Relaxed crystal structures

NdPdP (P63/mmc), relaxed in r2SCAN:
{"group": "P6_3/mmc", "cell": {"a": 4.213, "c": 7.882}, "sites": [["Nd", "2a", 0, 0, 0], ["Pd", "2c", "1/3", "2/3", 0.25], ["P", "2d", "1/3", "2/3", 0.75]]}
